Relaxed crystal structures

Al2N (P63/mmc), relaxed in r2SCAN:
{"group": "P6_3/mmc", "cell": {"a": 2.893, "c": 17.843}, "sites": [["Al", "2a", 0, 0, 0], ["Al", "2b", 0, 0, 0.25], ["Al", "4f", "1/3", "2/3", 0.1315], ["N", "4f", "1/3", "2/3", 0.565]]}

Al2N (P3m1), relaxed in r2SCAN:
{"group": "P3m1", "cell": {"a": 3.064, "c": 19.183}, "sites": [["Al", "1a", 0, 0, 0], ["N", "1a", 0, 0, 0.0996], ["Al", "1b", "1/3", "2/3", 0.1314], ["N", "1b", "1/3", "2/3", 0.2299], ["Al", "1a", 0, 0, 0.2623], ["N", "1a", 0, 0, 0.3608], ["Al", "1b", "1/3", "2/3", 0.3931], ["N", "1b", "1/3", "2/3", 0.4918], ["Al", "1a", 0, 0, 0.5251], ["Al", "1a", 0, 0, 0.6644], ["Al", "1b", "1/3", "2/3", 0.7753], ["Al", "1c", "2/3", "1/3", 0.8905]]}

Al2N (P3m1), relaxed in r2SCAN:
{"group": "P3m1", "cell": {"a": 3.069, "c": 121.489}, "sites": [["Al", "1a", 0, 0, 0], ["N", "1a", 0, 0, 0.0158], ["Al", "1b", "1/3", "2/3", 0.0207], ["N", "1b", "1/3", "2/3", 0.0363], ["Al", "1a", 0, 0, 0.0413], ["N", "1a", 0, 0, 0.0569], ["Al", "1b", "1/3", "2/3", 0.062], ["N", "1b", "1/3", "2/3", 0.0776], ["Al", "1a", 0, 0, 0.0826], ["N", "1a", 0, 0, 0.0982], ["Al", "1b", "1/3", "2/3", 0.1032], ["N", "1b", "1/3", "2/3", 0.1188], ["Al", "1a", 0, 0, 0.1239], ["N", "1a", 0, 0, 0.1395], ["Al", "1b", "1/3", "2/3", 0.1445], ["N", "1b", "1/3", "2/3", 0.1601], ["Al", "1a", 0, 0, 0.1651], ["N", "1a", 0, 0, 0.1807], ["Al", "1b", "1/3", "2/3", 0.1858], ["N", "1b", "1/3", "2/3", 0.2014], ["Al", "1a", 0, 0, 0.2064], ["N", "1a", 0, 0, 0.222], ["Al", "1b", "1/3", "2/3", 0.227], ["N", "1b", "1/3", "2/3", 0.2426], ["Al", "1a", 0, 0, 0.2477], ["N", "1a", 0, 0, 0.2632], ["Al", "1b", "1/3", "2/3", 0.2683], ["N", "1b", "1/3", "2/3", 0.2839], ["Al", "1a", 0, 0, 0.2889], ["N", "1a", 0, 0, 0.3045], ["Al", "1b", "1/3", "2/3", 0.3095], ["N", "1b", "1/3", "2/3", 0.3251], ["Al", "1a", 0, 0, 0.3302], ["N", "1a", 0, 0, 0.3458], ["Al", "1b", "1/3", "2/3", 0.3508], ["N", "1b", "1/3", "2/3", 0.3664], ["Al", "1a", 0, 0, 0.3714], ["N", "1a", 0, 0, 0.387], ["Al", "1b", "1/3", "2/3", 0.3921], ["N", "1b", "1/3", "2/3", 0.4077], ["Al", "1a", 0, 0, 0.4127], ["N", "1a", 0, 0, 0.4283], ["Al", "1b", "1/3", "2/3", 0.4333], ["N", "1b", "1/3", "2/3", 0.4489], ["Al", "1a", 0, 0, 0.454], ["N", "1a", 0, 0, 0.4696], ["Al", "1b", "1/3", "2/3", 0.4746], ["N", "1b", "1/3", "2/3", 0.4902], ["Al", "1a", 0, 0, 0.4952], ["N", "1a", 0, 0, 0.5108], ["Al", "1b", "1/3", "2/3", 0.5158], ["N", "1b", "1/3", "2/3", 0.5315], ["Al", "1a", 0, 0, 0.5366], ["Al", "1a", 0, 0, 0.5585], ["Al", "1b", "1/3", "2/3", 0.5759], ["Al", "1c", "2/3", "1/3", 0.5936], ["Al", "1a", 0, 0, 0.6111], ["Al", "1b", "1/3", "2/3", 0.6289], ["Al", "1c", "2/3", "1/3", 0.6466], ["Al", "1a", 0, 0, 0.6643], ["Al", "1b", "1/3", "2/3", 0.682], ["Al", "1c", "2/3", "1/3", 0.6997], ["Al", "1a", 0, 0, 0.7173], ["Al", "1b", "1/3", "2/3", 0.735], ["Al", "1c", "2/3", "1/3", 0.7527], ["Al", "1a", 0, 0, 0.7704], ["Al", "1b", "1/3", "2/3", 0.7881], ["Al", "1c", "2/3", "1/3", 0.8058], ["Al", "1b", "1/3", "2/3", 0.8237], ["Al", "1a", 0, 0, 0.8414], ["Al", "1c", "2/3", "1/3", 0.8591], ["Al", "1b", "1/3", "2/3", 0.8767], ["Al", "1a", 0, 0, 0.8944], ["Al", "1c", "2/3", "1/3", 0.912], ["Al", "1b", "1/3", "2/3", 0.9297], ["Al", "1a", 0, 0, 0.9473], ["Al", "1c", "2/3", "1/3", 0.965], ["Al", "1b", "1/3", "2/3", 0.9828]]}

Al2N (Pc), relaxed in r2SCAN:
{"group": "Pc", "cell": {"a": 58.585, "b": 3.061, "c": 5.435, "beta": 91.12}, "sites": [["Al", "2a", 0, 0.1687, 0], ["N", "2a", 0.0326, 0.2411, 0.0044], ["Al", "2a", 0.0427, 0.2577, 0.3365], ["N", "2a", 0.0751, 0.2526, 0.3419], ["Al", "2a", 0.0853, 0.2481, 0.0136], ["N", "2a", 0.1176, 0.2493, 0.022], ["Al", "2a", 0.1279, 0.2505, 0.3545], ["N", "2a", 0.1602, 0.2502, 0.3597], ["Al", "2a", 0.1704, 0.2499, 0.0315], ["N", "2a", 0.2028, 0.25, 0.0398], ["Al", "2a", 0.213, 0.25, 0.3724], ["N", "2a", 0.2454, 0.25, 0.3776], ["Al", "2a", 0.2556, 0.25, 0.0494], ["N", "2a", 0.288, 0.25, 0.0577], ["Al", "2a", 0.2982, 0.25, 0.3902], ["N", "2a", 0.3305, 0.25, 0.3955], ["Al", "2a", 0.3407, 0.25, 0.0672], ["N", "2a", 0.3731, 0.25, 0.0756], ["Al", "2a", 0.3833, 0.2499, 0.4081], ["N", "2a", 0.4157, 0.2498, 0.4133], ["Al", "2a", 0.4259, 0.2502, 0.0851], ["N", "2a", 0.4583, 0.2506, 0.0934], ["Al", "2a", 0.4685, 0.2493, 0.4259], ["N", "2a", 0.5008, 0.2477, 0.4311], ["Al", "2a", 0.5111, 0.2527, 0.1028], ["N", "2a", 0.5434, 0.2579, 0.1111], ["Al", "2a", 0.5541, 0.2431, 0.4435], ["Al", "2a", 0.5985, 0.0142, 0.406], ["Al", "2a", 0.6313, 0.4941, 0.1646], ["Al", "2a", 0.6647, -0.0053, 0.4215], ["Al", "2a", 0.6979, 0.501, 0.1787], ["Al", "2a", 0.7312, 0.0044, 0.4363], ["Al", "2a", 0.7645, 0.5007, 0.1942], ["Al", "2a", 0.7978, -0.0017, 0.4519], ["Al", "2a", 0.8312, 0.4992, 0.2093], ["Al", "2a", 0.8647, -0.0024, 0.4669], ["Al", "2a", 0.8984, 0.5, 0.2245], ["Al", "2a", 0.9318, 0.0096, 0.4817], ["Al", "2a", 0.9651, 0.5043, 0.2396]]}

Al2N (Pmn21), relaxed in r2SCAN:
{"group": "Pmn2_1", "cell": {"a": 3.057, "b": 64.529, "c": 4.954}, "sites": [["Al", "2a", 0, 0.0071, 0.5021], ["N", "2a", 0, 0.0072, 0.8839], ["Al", "2a", 0, 0.0349, 0.0021], ["N", "2a", 0, 0.0348, 0.3839], ["Al", "2a", 0, 0.951, 0.0021], ["N", "2a", 0, 0.9508, 0.3839], ["Al", "2a", 0, 0.9231, 0.5021], ["N", "2a", 0, 0.9232, 0.8839], ["Al", "2a", 0, 0.091, 0.5021], ["N", "2a", 0, 0.0911, 0.8839], ["Al", "2a", 0, 0.1189, 0.0021], ["N", "2a", 0, 0.1187, 0.3839], ["Al", "2a", 0, 0.867, 0.0022], ["N", "2a", 0, 0.8669, 0.3839], ["Al", "2a", 0, 0.8391, 0.5021], ["N", "2a", 0, 0.8393, 0.8839], ["Al", "2a", 0, 0.1749, 0.5022], ["N", "2a", 0, 0.1751, 0.8839], ["Al", "2a", 0, 0.203, 0.002], ["N", "2a", 0, 0.2026, 0.3837], ["Al", "2a", 0, 0.7833, 0.0025], ["N", "2a", 0, 0.7828, 0.3836], ["Al", "2a", 0, 0.7548, 0.5011], ["N", "2a", 0, 0.7556, 0.8811], ["Al", "2a", 0, 0.2589, 0.5], ["N", "2a", 0, 0.2591, 0.881], ["Al", "2a", 0, 0.2888, 0.9233], ["Al", "2a", 0, 0.7047, 0.8999], ["Al", "2a", 0, 0.3284, 0.2473], ["Al", "2a", 0, 0.6737, 0.2626], ["Al", "2a", 0, 0.3614, 0.5988], ["Al", "2a", 0, 0.6377, 0.5934], ["Al", "2a", 0, 0.3966, 0.9369], ["Al", "2a", 0, 0.604, 0.9378], ["Al", "2a", 0, 0.4308, 0.2787], ["Al", "2a", 0, 0.5691, 0.2771], ["Al", "2a", 0, 0.4653, 0.6165], ["Al", "2a", 0, 0.5349, 0.6173], ["Al", "2a", 0, 0.4999, 0.9571]]}

Al2N (I41/amd), relaxed in r2SCAN:
{"group": "I4_1/amd", "origin": 1, "cell": {"a": 3.156, "c": 16.884}, "sites": [["N", "4a", 0, 0, 0], ["Al", "8e", 0, 0, 0.3126]]}

Al2N (P3), relaxed in r2SCAN:
{"group": "P3", "cell": {"a": 5.418, "c": 35.653}, "sites": [["N", "3d", 0.3312, -0.0031, 0], ["Al", "3d", 0.6666, 0.0021, 0.0161], ["N", "3d", 0.6668, 0.0007, 0.0695], ["Al", "3d", 0.333, -0.0003, 0.0857], ["N", "3d", 0.3332, -0.0001, 0.139], ["Al", "3d", 0.6667, 0.0001, 0.1553], ["N", "3d", 0.6667, 0, 0.2086], ["Al", "3d", 0.3333, 0, 0.2249], ["N", "3d", 0.3333, 0, 0.2782], ["Al", "3d", 0.6667, 0, 0.2945], ["N", "3d", 0.6666, 0, 0.3478], ["Al", "3d", 0.3333, 0, 0.3641], ["N", "3d", 0.3331, 0, 0.4174], ["Al", "3d", 0.6662, 0, 0.4337], ["N", "3d", 0.665, -0.0002, 0.4871], ["Al", "3d", 0.3303, 0.0002, 0.5043], ["Al", "1a", 0, 0, 0.5752], ["Al", "3d", 0.4929, 0.0003, 0.5786], ["Al", "1b", "1/3", "2/3", 0.6445], ["Al", "3d", 0.8326, 0.6676, 0.6444], ["Al", "1c", "2/3", "1/3", 0.7121], ["Al", "3d", 0.1662, 0.334, 0.7113], ["Al", "1a", 0, 0, 0.7769], ["Al", "3d", 0.4988, -0.0032, 0.779], ["Al", "1b", "1/3", "2/3", 0.8792], ["Al", "3d", 0.8252, 0.6722, 0.8439], ["Al", "1c", "2/3", "1/3", 0.9031], ["Al", "3d", 0.0437, 0.3196, 0.9462]]}

Al2N (Pm), relaxed in r2SCAN:
{"group": "Pm", "cell": {"a": 64.527, "b": 3.058, "c": 4.951, "beta": 89.55}, "sites": [["Al", "1a", 0.0071, 0, 0.502], ["N", "1a", 0.0072, 0, 0.8839], ["Al", "1a", 0.035, 0, -0.0008], ["N", "1a", 0.0349, 0, 0.3811], ["Al", "1a", 0.951, 0, 0.0077], ["N", "1a", 0.9509, 0, 0.3896], ["Al", "1a", 0.9231, 0, 0.5105], ["N", "1a", 0.9233, 0, 0.8924], ["Al", "1a", 0.091, 0, 0.4935], ["N", "1a", 0.0912, 0, 0.8753], ["Al", "1a", 0.1189, 0, -0.0094], ["N", "1a", 0.1188, 0, 0.3725], ["Al", "1a", 0.8671, 0, 0.0162], ["N", "1a", 0.8669, 0, 0.3982], ["Al", "1a", 0.8391, 0, 0.5191], ["N", "1a", 0.8393, 0, 0.901], ["Al", "1a", 0.1749, 0, 0.4849], ["N", "1a", 0.1752, 0, 0.8668], ["Al", "1a", 0.203, 0, -0.0182], ["N", "1a", 0.2027, 0, 0.3638], ["Al", "1a", 0.7833, 0, 0.0251], ["N", "1a", 0.7828, 0, 0.4065], ["Al", "1a", 0.7549, 0, 0.5268], ["N", "1a", 0.7557, 0, 0.9069], ["Al", "1a", 0.2589, 0, 0.4741], ["N", "1a", 0.2592, 0, 0.8553], ["Al", "1b", 0.993, 0.5, 0.0034], ["N", "1b", 0.9929, 0.5, 0.3853], ["Al", "1b", 0.9651, 0.5, 0.5063], ["N", "1b", 0.9652, 0.5, 0.8881], ["Al", "1b", 0.0491, 0.5, 0.4977], ["N", "1b", 0.0492, 0.5, 0.8796], ["Al", "1b", 0.077, 0.5, -0.0051], ["N", "1b", 0.0768, 0.5, 0.3768], ["Al", "1b", 0.909, 0.5, 0.012], ["N", "1b", 0.9089, 0.5, 0.3939], ["Al", "1b", 0.8812, 0.5, 0.5148], ["N", "1b", 0.8813, 0.5, 0.8967], ["Al", "1b", 0.133, 0.5, 0.4892], ["N", "1b", 0.1332, 0.5, 0.8711], ["Al", "1b", 0.1609, 0.5, -0.0137], ["N", "1b", 0.1608, 0.5, 0.3682], ["Al", "1b", 0.8251, 0.5, 0.0206], ["N", "1b", 0.8249, 0.5, 0.4025], ["Al", "1b", 0.7971, 0.5, 0.5232], ["N", "1b", 0.7974, 0.5, 0.9051], ["Al", "1b", 0.2168, 0.5, 0.4809], ["N", "1b", 0.2173, 0.5, 0.8622], ["Al", "1b", 0.2452, 0.5, -0.0233], ["N", "1b", 0.2444, 0.5, 0.3569], ["Al", "1b", 0.7411, 0.5, 0.0266], ["N", "1b", 0.7409, 0.5, 0.4089], ["Al", "1a", 0.2888, 0, 0.8959], ["Al", "1a", 0.3286, 0, 0.2177], ["Al", "1a", 0.3615, 0, 0.5678], ["Al", "1a", 0.3968, 0, 0.9036], ["Al", "1a", 0.4309, 0, 0.2445], ["Al", "1a", 0.4655, 0, 0.5816], ["Al", "1a", 0.4999, 0, 0.919], ["Al", "1a", 0.5346, 0, 0.256], ["Al", "1a", 0.5689, 0, 0.5948], ["Al", "1a", 0.6038, 0, 0.9326], ["Al", "1a", 0.6376, 0, 0.2737], ["Al", "1a", 0.6733, 0, 0.6032], ["Al", "1a", 0.7045, 0, 0.9552], ["Al", "1b", 0.2955, 0.5, 0.3711], ["Al", "1b", 0.3263, 0.5, 0.7331], ["Al", "1b", 0.3624, 0.5, 0.0613], ["Al", "1b", 0.3962, 0.5, 0.4049], ["Al", "1b", 0.4311, 0.5, 0.7427], ["Al", "1b", 0.4653, 0.5, 0.082], ["Al", "1b", 0.5001, 0.5, 0.4194], ["Al", "1b", 0.5345, 0.5, 0.7567], ["Al", "1b", 0.5691, 0.5, 0.0931], ["Al", "1b", 0.6033, 0.5, 0.4336], ["Al", "1b", 0.6384, 0.5, 0.7697], ["Al", "1b", 0.6717, 0.5, 0.12], ["Al", "1b", 0.7112, 0.5, 0.4572]]}

Al2N (Pc), relaxed in r2SCAN:
{"group": "Pc", "cell": {"a": 36.499, "b": 3.053, "c": 5.427, "beta": 92.62}, "sites": [["Al", "2a", 0, 0.0036, 0], ["Al", "2a", 0.0542, 0.489, 0.2656], ["Al", "2a", 0.1079, 0.0033, 0.5321], ["Al", "2a", 0.1641, 0.3332, 0.8009], ["Al", "2a", 0.2328, 0.2423, 0.1487], ["Al", "2a", 0.3013, 0.2519, 0.8381], ["Al", "2a", 0.3704, 0.2495, 0.5321], ["Al", "2a", 0.4389, 0.2501, 0.885], ["Al", "2a", 0.5075, 0.2502, 0.5742], ["Al", "2a", 0.576, 0.2493, 0.9272], ["Al", "2a", 0.6445, 0.2527, 0.6163], ["Al", "2a", 0.7137, 0.243, 0.9692], ["Al", "2a", 0.7849, 0.0115, 0.9349], ["Al", "2a", 0.8379, 0.493, 0.703], ["Al", "2a", 0.892, 0.0053, 0.4674], ["Al", "2a", 0.9462, 0.4983, 0.7335], ["N", "2a", 0.2164, 0.2589, 0.8139], ["N", "2a", 0.2847, 0.2473, 0.1633], ["N", "2a", 0.3535, 0.2507, 0.8573], ["N", "2a", 0.4223, 0.2499, 0.5496], ["N", "2a", 0.4908, 0.2499, 0.8994], ["N", "2a", 0.5593, 0.2506, 0.5918], ["N", "2a", 0.6279, 0.2477, 0.9415], ["N", "2a", 0.6965, 0.2579, 0.6338]]}
